Relaxed structures from a DFT study of H on O's site in a stack of monoclinic HfO2(010) between Pt(111) electrodes

They can include metastable forms and reference structures, such as a clean host or a free molecule. Learned potentials proposed many of the starting structures, and made any amorphous part.

A periodic cell (HHf56O111Pt80), relaxed in r2SCAN:
248
Lattice="10.9768 0 0 3.1423 9.7328 0 -0.1696 0.1661 30.4492" pbc="T T T"
Pt 6.255 4.571 0.007
Pt 11.875 4.734 0.006
Pt 6.674 9.63 0.022
Pt 7.575 2.16 0.074
Pt 10.315 2.288 0.062
Pt 9.079 4.775 0.073
Pt 5.159 7.108 0.117
Pt 10.579 7.208 0.064
Pt 12.015 9.542 0.104
Pt 3.817 9.628 0.126
Pt 9.356 9.588 0.06
Pt 2.366 7.145 0.207
Pt 2.202 3.889 2.246
Pt 3.486 1.44 2.266
Pt 0.742 1.483 2.33
Pt 4.947 3.844 2.254
Pt 7.706 3.847 2.34
Pt 10.443 3.885 2.347
Pt 3.718 6.274 2.331
Pt 6.46 6.274 2.308
Pt 5.167 8.769 2.33
Pt 6.187 1.419 2.386
Pt 8.961 1.431 2.446
Pt 9.181 6.296 2.395
Pt 11.925 6.325 2.42
Pt 7.913 8.721 2.395
Pt 10.642 8.747 2.486
Pt 13.398 8.746 2.458
Pt 3.574 3 4.525
Pt 2.099 0.571 4.617
Pt 6.327 2.989 4.6
Pt 11.811 3.012 4.616
Pt 2.342 5.432 4.612
Pt 5.064 5.431 4.572
Pt 7.807 5.445 4.632
Pt 6.511 7.864 4.615
Pt 4.833 0.56 4.656
Pt 10.339 0.572 4.715
Pt 9.079 3.016 4.678
Pt 10.568 5.462 4.68
Pt 3.79 7.867 4.684
Pt 9.278 7.878 4.711
Pt 7.595 0.569 4.756
Pt 12.036 7.875 4.751
Pt 3.703 4.592 6.825
Pt 6.505 4.581 6.849
Pt 2.204 2.118 6.872
Pt 4.937 2.131 6.856
Pt 11.91 4.59 6.904
Pt 5.189 7.004 6.909
Pt 7.935 6.993 6.947
Pt 6.603 9.384 6.93
Pt 10.432 2.139 6.989
Pt 7.747 2.184 6.975
Pt 9.199 4.591 6.958
Pt 2.433 7.016 6.997
Pt 10.625 7.026 7.048
Pt 3.865 9.421 6.971
Pt 9.351 9.458 7.03
Pt 12.107 9.446 7.08
Pt 5.128 3.796 9.034
Pt 3.566 1.203 9.133
Pt 2.379 3.763 9.055
Pt 0.733 1.168 9.188
Pt 6.393 1.429 9.162
Pt 6.541 6.092 9.245
Pt 3.813 6.235 9.239
Pt 10.597 3.736 9.338
Pt 12.05 6.172 9.289
Pt 7.911 8.421 9.29
Pt 10.673 8.567 9.344
Pt 5.199 8.548 9.458
Pt 13.441 8.561 9.489
Pt 9.041 1.262 9.611
Pt 7.906 3.741 9.63
Pt 9.342 6.106 9.662
H 8.534 4.891 10.704
O 6.321 1.823 11.137
O 2.4 3.683 11.081
O 3.569 1.012 11.173
O 0.848 1.31 11.231
O 4.149 6.225 11.287
O 7.743 8.093 11.439
O 10.3 8.898 11.426
Hf 11.496 3.176 11.715
Hf 6.112 6.495 11.844
Hf 12.378 8.812 11.891
Hf 5.295 0.314 11.99
Hf 9.555 7.056 12.227
Hf 5.231 9.788 12.224
Hf 7.971 2.278 12.262
Hf 3.468 4.689 12.419
O 11.676 7.167 12.733
O 5.53 4.803 12.835
O 9.985 2.5 12.896
O 3.027 9.052 13.189
O 8.534 0.505 13.306
O 7.722 6.509 13.344
O 5.401 7.858 13.272
O 3.78 0.174 13.418
O 1.455 4.14 13.358
O 10.05 5.46 13.437
O 6.217 1.606 13.484
O 3.863 3.067 13.589
O 1.436 1.353 13.676
O 7.733 3.638 13.692
O 9.246 8.611 13.661
O 3.028 6.075 13.799
Hf 10.425 1.083 14.365
Hf 5.716 3.444 14.445
Hf 11.94 5.886 14.388
Hf 7.292 8.288 14.53
Hf 3.821 7.618 14.823
Hf 2.321 2.741 14.926
Hf 8.557 5.135 14.855
Hf 6.995 0.293 14.963
O 12.765 7.507 15.422
O 11.222 2.571 15.54
O 6.496 5.016 15.519
O 8.197 9.752 15.723
O 8.886 0.843 15.866
O 10.469 5.695 15.928
O 5.735 8.124 15.892
O 3.409 9.393 15.933
O 6.543 2.074 16.037
O 4.216 3.278 16.024
O 1.837 4.521 15.984
O 8.123 6.903 16.006
O 2.629 1.317 16.346
O 8.867 3.777 16.359
O 4.133 6.265 16.369
O 10.483 8.59 16.355
Hf 10.905 3.915 17.027
Hf 6.178 6.331 17.044
Hf 12.483 8.775 17.001
Hf 4.636 1.475 17.079
Hf 8.084 2.266 17.497
Hf 3.367 4.69 17.472
Hf 9.657 7.09 17.483
Hf 4.937 9.54 17.465
O 10.097 2.379 18.135
O 5.391 4.818 18.148
O 11.706 7.214 18.099
O 6.94 9.682 18.177
O 1.467 4.095 18.498
O 7.731 6.533 18.517
O 3.039 8.963 18.478
O 8.514 0.439 18.556
O 6.168 1.665 18.556
O 3.815 2.884 18.615
O 10.089 5.311 18.596
O 5.379 7.745 18.575
O 1.47 1.159 18.943
O 7.74 3.601 18.972
O 3.051 6.015 18.988
O 9.341 8.444 18.976
Hf 10.423 1.014 19.617
Hf 5.714 3.466 19.649
Hf 11.997 5.89 19.627
Hf 7.297 8.321 19.636
Hf 6.98 0.265 20.069
Hf 2.283 2.678 20.066
Hf 8.554 5.135 20.087
Hf 3.847 7.563 20.06
O 4.963 0.123 20.739
O 11.239 2.538 20.722
O 6.526 4.994 20.747
O 12.783 7.448 20.714
O 8.882 0.829 21.077
O 4.189 3.272 21.112
O 10.458 5.727 21.105
O 5.762 8.134 21.092
O 6.523 2.048 21.239
O 1.821 4.48 21.165
O 8.107 6.918 21.212
O 3.412 9.363 21.168
O 8.894 3.742 21.517
O 4.172 6.215 21.545
O 2.638 1.322 21.55
O 10.426 8.671 21.597
Hf 10.888 3.9 22.201
Hf 6.19 6.358 22.232
Hf 12.472 8.793 22.223
Hf 4.647 1.475 22.254
Hf 3.348 4.664 22.632
Hf 8.069 2.222 22.69
Hf 9.655 7.142 22.684
Hf 4.95 9.533 22.655
O 10.098 2.371 23.322
O 5.346 4.841 23.342
O 11.68 7.254 23.343
O 7.018 9.654 23.355
O 3.8 2.882 23.718
O 1.44 4.08 23.697
O 10.074 5.311 23.705
O 7.745 6.607 23.733
O 5.383 7.737 23.723
O 3.036 8.929 23.668
O 8.502 0.437 23.763
O 6.173 1.631 23.84
O 7.684 3.672 24.009
O 1.516 1.131 24.144
O 2.991 6.018 24.106
O 9.421 8.399 24.334
Hf 10.436 0.995 24.789
Hf 5.682 3.467 24.792
Hf 11.965 5.855 24.782
Hf 7.356 8.375 24.87
Hf 8.515 5.167 25.168
Hf 3.888 7.49 25.19
Hf 2.311 2.694 25.283
Hf 7.051 0.239 25.453
O 6.55 4.982 25.853
O 11.283 2.44 25.954
O 12.861 7.205 26.129
O 8.178 9.835 26.053
O 8.937 0.715 26.206
O 4.211 3.131 26.205
O 10.359 5.69 26.18
O 5.76 8.127 26.188
O 3.428 9.228 26.241
O 8.91 3.561 26.331
O 1.753 4.433 26.365
O 4.244 6.048 26.644
O 8.086 6.897 26.599
O 6.564 2.024 26.725
O 2.605 1.35 26.783
O 10.596 8.536 27.08
Hf 10.698 3.802 27.329
Hf 6.198 6.305 27.42
Hf 4.568 1.532 27.467
Hf 12.677 8.959 27.478
Hf 2.62 5.64 27.818
Hf 5.002 9.433 27.75
Hf 9.794 6.833 27.925
Hf 7.774 3.168 28.009
O 6.328 4.57 28.401
O 8.951 4.96 28.387
O 11.499 5.441 28.381
O 9.713 2.481 28.494
O 6.91 9.627 28.452
O 2.211 7.392 28.626
O 5.058 7.537 28.564
O 3.233 9.861 28.579
Pt 4.713 2.379 30.119
Pt 3.409 4.775 30.195
Pt 1.978 2.457 30.33
Pt 7.736 7.338 30.41

A periodic cell (HHf56O111Pt80), relaxed in r2SCAN:
248
Lattice="10.9768 0 0 3.1423 9.7328 0 -0.1696 0.1661 30.4492" pbc="T T T"
Pt 6.244 4.569 0
Pt 11.866 4.739 0.006
Pt 6.67 9.631 0.02
Pt 7.572 2.163 0.067
Pt 10.309 2.288 0.064
Pt 9.068 4.769 0.068
Pt 5.152 7.108 0.119
Pt 10.574 7.213 0.068
Pt 12.012 9.546 0.09
Pt 3.814 9.63 0.13
Pt 9.353 9.592 0.058
Pt 2.363 7.152 0.208
Pt 2.2 3.906 2.247
Pt 4.946 3.864 2.249
Pt 0.741 1.498 2.334
Pt 3.486 1.456 2.261
Pt 7.706 3.861 2.335
Pt 3.717 6.292 2.334
Pt 6.459 6.287 2.31
Pt 5.167 8.782 2.331
Pt 6.188 1.438 2.376
Pt 8.962 1.446 2.445
Pt 10.44 3.901 2.351
Pt 9.18 6.311 2.393
Pt 11.919 6.343 2.418
Pt 7.914 8.732 2.391
Pt 10.643 8.767 2.488
Pt 13.397 8.762 2.459
Pt 3.569 3.027 4.518
Pt 2.098 0.59 4.615
Pt 4.829 0.583 4.632
Pt 6.327 3.013 4.588
Pt 11.811 3.035 4.621
Pt 2.333 5.459 4.607
Pt 5.06 5.452 4.578
Pt 7.812 5.472 4.626
Pt 6.511 7.881 4.617
Pt 10.346 0.596 4.72
Pt 9.079 3.041 4.685
Pt 10.569 5.487 4.688
Pt 3.794 7.887 4.691
Pt 9.281 7.905 4.713
Pt 7.604 0.602 4.751
Pt 12.042 7.902 4.753
Pt 4.928 2.153 6.83
Pt 3.694 4.606 6.825
Pt 6.511 4.596 6.838
Pt 2.198 2.127 6.874
Pt 11.904 4.601 6.914
Pt 5.194 7.013 6.925
Pt 7.938 7.013 6.949
Pt 6.601 9.398 6.918
Pt 7.748 2.207 6.983
Pt 10.432 2.161 7.002
Pt 9.198 4.619 6.966
Pt 2.429 7.026 7.003
Pt 10.633 7.055 7.047
Pt 3.863 9.433 6.977
Pt 9.35 9.478 6.994
Pt 12.109 9.473 7.088
Pt 5.145 3.796 9.024
Pt 3.525 1.18 9.122
Pt 6.342 1.309 9.114
Pt 2.373 3.76 9.056
Pt 0.699 1.172 9.197
Pt 3.806 6.223 9.246
Pt 6.564 6.069 9.266
Pt 12.016 6.151 9.304
Pt 7.897 8.394 9.295
Pt 10.549 3.754 9.383
Pt 10.651 8.528 9.355
Pt 5.18 8.54 9.462
Pt 13.419 8.555 9.482
Pt 8.993 1.276 9.634
Pt 7.908 3.759 9.65
Pt 9.3 6.08 9.695
H 5.658 2.807 10.859
O 6.157 1.984 11.142
O 2.403 3.667 11.087
O 3.552 1 11.178
O 0.826 1.303 11.243
O 4.159 6.224 11.299
O 10.277 8.965 11.449
O 7.731 8.098 11.464
Hf 11.499 3.179 11.716
Hf 6.132 6.462 11.841
Hf 12.369 8.82 11.882
Hf 5.254 0.29 12.018
Hf 9.553 7.041 12.202
Hf 5.206 9.767 12.223
Hf 8.03 2.294 12.277
Hf 3.468 4.687 12.415
O 11.67 7.173 12.718
O 5.541 4.758 12.813
O 9.986 2.512 12.916
O 3.039 9.044 13.177
O 8.561 0.509 13.317
O 7.726 6.492 13.348
O 5.409 7.836 13.281
O 3.768 0.159 13.424
O 1.457 4.139 13.361
O 10.054 5.465 13.44
O 6.249 1.585 13.46
O 3.87 3.055 13.587
O 1.439 1.348 13.678
O 7.747 3.63 13.699
O 9.235 8.6 13.671
O 3.03 6.066 13.801
Hf 10.437 1.066 14.378
Hf 11.939 5.889 14.383
Hf 5.723 3.429 14.45
Hf 7.291 8.265 14.533
Hf 3.827 7.608 14.821
Hf 2.323 2.739 14.925
Hf 8.567 5.137 14.857
Hf 6.997 0.278 14.962
O 12.765 7.509 15.415
O 11.224 2.564 15.544
O 6.492 5.013 15.509
O 8.196 9.75 15.718
O 8.888 0.834 15.873
O 10.472 5.691 15.929
O 5.737 8.117 15.898
O 3.414 9.387 15.928
O 6.546 2.065 16.027
O 4.219 3.272 16.022
O 1.838 4.518 15.984
O 8.122 6.895 16.011
O 2.629 1.314 16.346
O 8.867 3.774 16.36
O 4.132 6.26 16.371
O 10.482 8.581 16.358
Hf 10.907 3.911 17.029
Hf 6.176 6.322 17.046
Hf 12.483 8.767 17.004
Hf 4.636 1.468 17.078
Hf 8.086 2.26 17.496
Hf 3.365 4.684 17.474
Hf 9.658 7.083 17.489
Hf 4.939 9.535 17.466
O 10.098 2.374 18.135
O 5.392 4.81 18.146
O 11.707 7.208 18.1
O 6.941 9.676 18.176
O 1.468 4.089 18.498
O 7.732 6.527 18.518
O 3.042 8.958 18.474
O 8.516 0.433 18.558
O 6.17 1.66 18.55
O 3.815 2.878 18.615
O 10.09 5.305 18.597
O 5.38 7.738 18.576
O 1.471 1.154 18.944
O 7.741 3.595 18.971
O 3.052 6.01 18.988
O 9.342 8.439 18.978
Hf 10.425 1.01 19.618
Hf 11.998 5.885 19.631
Hf 7.297 8.315 19.639
Hf 5.714 3.46 19.651
Hf 6.981 0.262 20.07
Hf 2.284 2.674 20.068
Hf 8.553 5.129 20.089
Hf 3.848 7.559 20.062
O 4.963 0.121 20.737
O 11.239 2.534 20.722
O 6.525 4.99 20.746
O 12.783 7.445 20.713
O 8.883 0.826 21.078
O 4.189 3.268 21.111
O 10.458 5.723 21.105
O 5.762 8.13 21.092
O 6.524 2.044 21.237
O 1.821 4.476 21.165
O 8.107 6.914 21.212
O 3.413 9.359 21.167
O 8.894 3.737 21.517
O 4.172 6.21 21.545
O 2.637 1.318 21.551
O 10.426 8.668 21.596
Hf 10.888 3.897 22.203
Hf 6.189 6.355 22.234
Hf 12.472 8.791 22.224
Hf 4.647 1.472 22.255
Hf 3.348 4.661 22.635
Hf 8.068 2.219 22.692
Hf 9.654 7.14 22.685
Hf 4.949 9.53 22.657
O 10.097 2.368 23.323
O 5.345 4.837 23.341
O 11.679 7.252 23.342
O 7.017 9.651 23.354
O 3.8 2.878 23.718
O 1.44 4.079 23.697
O 10.073 5.309 23.704
O 7.745 6.606 23.731
O 5.381 7.733 23.723
O 3.035 8.928 23.668
O 8.502 0.434 23.763
O 6.173 1.63 23.837
O 7.684 3.671 24.008
O 1.515 1.129 24.145
O 2.99 6.017 24.106
O 9.421 8.398 24.333
Hf 10.436 0.993 24.792
Hf 5.682 3.464 24.794
Hf 11.965 5.855 24.784
Hf 7.356 8.373 24.873
Hf 8.514 5.168 25.168
Hf 3.884 7.491 25.193
Hf 2.31 2.693 25.284
Hf 7.051 0.236 25.455
O 6.549 4.983 25.85
O 11.282 2.44 25.953
O 12.859 7.206 26.128
O 8.177 9.835 26.052
O 8.935 0.718 26.208
O 4.209 3.132 26.205
O 10.357 5.693 26.178
O 5.757 8.128 26.187
O 3.425 9.229 26.244
O 8.91 3.562 26.328
O 1.751 4.433 26.366
O 4.242 6.049 26.645
O 8.084 6.899 26.596
O 6.563 2.027 26.719
O 2.604 1.351 26.784
O 10.594 8.538 27.079
Hf 10.697 3.805 27.328
Hf 6.196 6.306 27.419
Hf 4.568 1.534 27.467
Hf 12.673 8.968 27.489
Hf 2.617 5.642 27.818
Hf 5.001 9.433 27.751
Hf 9.793 6.835 27.927
Hf 7.773 3.17 28.006
O 6.326 4.571 28.395
O 8.948 4.965 28.384
O 11.495 5.448 28.378
O 9.714 2.486 28.493
O 6.909 9.628 28.452
O 2.213 7.395 28.625
O 5.06 7.538 28.565
O 3.236 9.868 28.582
Pt 4.707 2.38 30.113
Pt 3.4 4.776 30.194
Pt 1.97 2.46 30.342
Pt 7.732 7.338 30.409

A periodic cell (HHf56O111Pt80), relaxed in r2SCAN:
248
Lattice="10.9768 0 0 3.1423 9.7328 0 -0.1696 0.1661 30.4492" pbc="T T T"
Pt 6.248 4.577 0.01
Pt 11.869 4.74 0.009
Pt 6.668 9.639 0.026
Pt 7.57 2.171 0.079
Pt 10.311 2.293 0.067
Pt 9.072 4.78 0.075
Pt 5.156 7.117 0.119
Pt 10.573 7.218 0.058
Pt 3.813 9.637 0.127
Pt 9.351 9.598 0.066
Pt 12.012 9.552 0.103
Pt 2.36 7.155 0.205
Pt 2.196 3.899 2.247
Pt 0.738 1.494 2.334
Pt 3.482 1.454 2.269
Pt 4.94 3.856 2.256
Pt 7.7 3.858 2.346
Pt 3.713 6.287 2.332
Pt 6.454 6.286 2.31
Pt 5.163 8.783 2.334
Pt 6.184 1.433 2.392
Pt 10.437 3.895 2.354
Pt 9.178 6.307 2.394
Pt 11.922 6.336 2.413
Pt 7.909 8.735 2.398
Pt 8.957 1.443 2.455
Pt 10.638 8.758 2.478
Pt 13.395 8.76 2.46
Pt 3.568 3.016 4.526
Pt 2.095 0.588 4.624
Pt 6.321 3.004 4.607
Pt 11.805 3.026 4.622
Pt 2.333 5.45 4.61
Pt 5.06 5.446 4.574
Pt 7.803 5.463 4.633
Pt 6.507 7.883 4.617
Pt 4.829 0.578 4.66
Pt 10.338 0.592 4.726
Pt 9.071 3.035 4.695
Pt 10.555 5.472 4.681
Pt 3.788 7.886 4.686
Pt 9.275 7.899 4.699
Pt 12.036 7.894 4.737
Pt 7.595 0.593 4.762
Pt 3.689 4.614 6.822
Pt 6.488 4.611 6.845
Pt 2.195 2.142 6.88
Pt 4.928 2.152 6.859
Pt 11.899 4.613 6.902
Pt 5.179 7.032 6.909
Pt 7.934 7.017 6.936
Pt 6.596 9.407 6.936
Pt 7.743 2.205 6.996
Pt 10.43 2.164 7.007
Pt 9.187 4.61 6.984
Pt 2.428 7.042 7.001
Pt 10.63 7.054 7.011
Pt 3.86 9.447 6.983
Pt 9.343 9.477 7.023
Pt 12.101 9.472 7.08
Pt 5.108 3.825 9.029
Pt 3.547 1.232 9.14
Pt 2.362 3.801 9.057
Pt 0.723 1.21 9.204
Pt 6.365 1.43 9.165
Pt 6.532 6.142 9.24
Pt 3.794 6.266 9.245
Pt 12.022 6.212 9.285
Pt 7.901 8.456 9.289
Pt 10.676 8.621 9.333
Pt 10.583 3.799 9.38
Pt 7.901 3.826 9.468
Pt 5.184 8.576 9.469
Pt 13.434 8.6 9.493
Pt 9.033 1.312 9.634
Pt 9.325 6.158 9.613
H 7.802 4.146 11.012
O 6.333 1.83 11.135
O 2.376 3.719 11.081
O 3.575 1.031 11.18
O 0.859 1.334 11.246
O 4.148 6.224 11.29
O 7.74 8.097 11.438
O 10.306 8.888 11.423
Hf 11.478 3.196 11.732
Hf 6.113 6.492 11.843
Hf 12.386 8.785 11.897
Hf 5.301 0.309 11.983
Hf 9.551 7.028 12.192
Hf 5.238 9.792 12.222
Hf 7.979 2.224 12.284
Hf 3.474 4.682 12.422
O 11.681 7.135 12.715
O 5.536 4.794 12.831
O 9.987 2.477 12.916
O 3.033 9.035 13.19
O 8.541 0.471 13.323
O 7.727 6.49 13.33
O 5.41 7.852 13.273
O 3.791 0.164 13.413
O 1.459 4.124 13.374
O 10.052 5.436 13.421
O 6.225 1.582 13.485
O 3.868 3.054 13.587
O 1.445 1.328 13.697
O 7.736 3.61 13.697
O 9.253 8.589 13.657
O 3.032 6.062 13.803
Hf 10.435 1.063 14.378
Hf 5.721 3.431 14.442
Hf 11.94 5.875 14.387
Hf 7.3 8.274 14.52
Hf 8.562 5.119 14.845
Hf 3.828 7.607 14.822
Hf 2.327 2.73 14.929
Hf 6.995 0.267 14.967
O 12.766 7.5 15.417
O 11.229 2.555 15.549
O 6.498 5.004 15.512
O 8.199 9.736 15.723
O 8.888 0.828 15.874
O 10.47 5.682 15.92
O 5.742 8.112 15.889
O 3.415 9.376 15.938
O 6.545 2.057 16.034
O 4.22 3.267 16.023
O 1.84 4.512 15.988
O 8.127 6.886 16
O 2.635 1.306 16.351
O 8.87 3.766 16.356
O 4.137 6.255 16.369
O 10.485 8.573 16.36
Hf 10.908 3.905 17.029
Hf 6.183 6.32 17.038
Hf 12.487 8.76 17.005
Hf 4.641 1.463 17.078
Hf 8.087 2.253 17.494
Hf 3.371 4.68 17.473
Hf 9.657 7.074 17.483
Hf 4.944 9.528 17.467
O 10.099 2.369 18.137
O 5.396 4.807 18.144
O 11.709 7.198 18.098
O 6.946 9.671 18.178
O 1.471 4.084 18.501
O 7.735 6.522 18.514
O 3.044 8.952 18.48
O 8.518 0.427 18.557
O 6.172 1.654 18.555
O 3.82 2.873 18.614
O 10.091 5.298 18.595
O 5.383 7.733 18.575
O 1.473 1.148 18.944
O 7.743 3.59 18.971
O 3.055 6.005 18.989
O 9.345 8.431 18.976
Hf 10.427 1.004 19.617
Hf 5.717 3.456 19.648
Hf 12 5.88 19.629
Hf 7.301 8.31 19.637
Hf 6.983 0.255 20.068
Hf 2.287 2.669 20.065
Hf 8.556 5.124 20.087
Hf 3.851 7.554 20.06
O 4.967 0.113 20.739
O 11.243 2.528 20.723
O 6.528 4.985 20.746
O 12.786 7.439 20.714
O 8.885 0.821 21.078
O 4.192 3.264 21.111
O 10.461 5.718 21.105
O 5.765 8.125 21.092
O 6.526 2.039 21.239
O 1.824 4.471 21.166
O 8.11 6.908 21.212
O 3.415 9.354 21.169
O 2.641 1.312 21.549
O 8.897 3.732 21.516
O 4.175 6.206 21.545
O 10.43 8.661 21.596
Hf 10.89 3.892 22.2
Hf 6.193 6.35 22.232
Hf 12.475 8.785 22.223
Hf 4.65 1.467 22.253
Hf 3.351 4.656 22.633
Hf 8.071 2.214 22.69
Hf 9.657 7.134 22.684
Hf 4.953 9.525 22.655
O 10.099 2.365 23.323
O 5.348 4.834 23.343
O 11.682 7.247 23.343
O 7.02 9.648 23.356
O 3.802 2.874 23.718
O 1.442 4.074 23.698
O 10.075 5.303 23.704
O 7.747 6.601 23.733
O 5.384 7.729 23.723
O 3.037 8.922 23.669
O 8.504 0.43 23.762
O 6.175 1.625 23.84
O 7.686 3.666 24.009
O 1.516 1.126 24.142
O 2.992 6.012 24.106
O 9.423 8.394 24.333
Hf 10.438 0.989 24.789
Hf 5.684 3.46 24.793
Hf 11.967 5.848 24.782
Hf 7.358 8.37 24.872
Hf 8.516 5.162 25.167
Hf 3.889 7.486 25.189
Hf 2.312 2.689 25.282
Hf 7.052 0.234 25.453
O 6.552 4.974 25.856
O 11.284 2.434 25.956
O 12.863 7.198 26.132
O 8.18 9.83 26.054
O 8.938 0.713 26.205
O 4.211 3.127 26.205
O 10.359 5.684 26.178
O 5.76 8.124 26.188
O 3.428 9.223 26.241
O 8.911 3.557 26.333
O 1.754 4.427 26.366
O 4.245 6.044 26.644
O 8.086 6.893 26.597
O 6.565 2.021 26.726
O 2.608 1.342 26.778
O 10.598 8.532 27.078
Hf 10.698 3.797 27.329
Hf 6.197 6.303 27.417
Hf 4.569 1.529 27.466
Hf 12.677 8.958 27.479
Hf 2.619 5.638 27.816
Hf 5.002 9.431 27.751
Hf 9.797 6.829 27.923
Hf 7.771 3.171 28.01
O 6.325 4.572 28.405
O 8.947 4.963 28.389
O 11.498 5.44 28.378
O 9.709 2.484 28.499
O 6.907 9.628 28.457
O 2.213 7.392 28.627
O 5.06 7.536 28.564
O 3.233 9.863 28.578
Pt 4.708 2.385 30.119
Pt 3.402 4.781 30.198
Pt 1.971 2.464 30.326
Pt 7.731 7.345 30.42
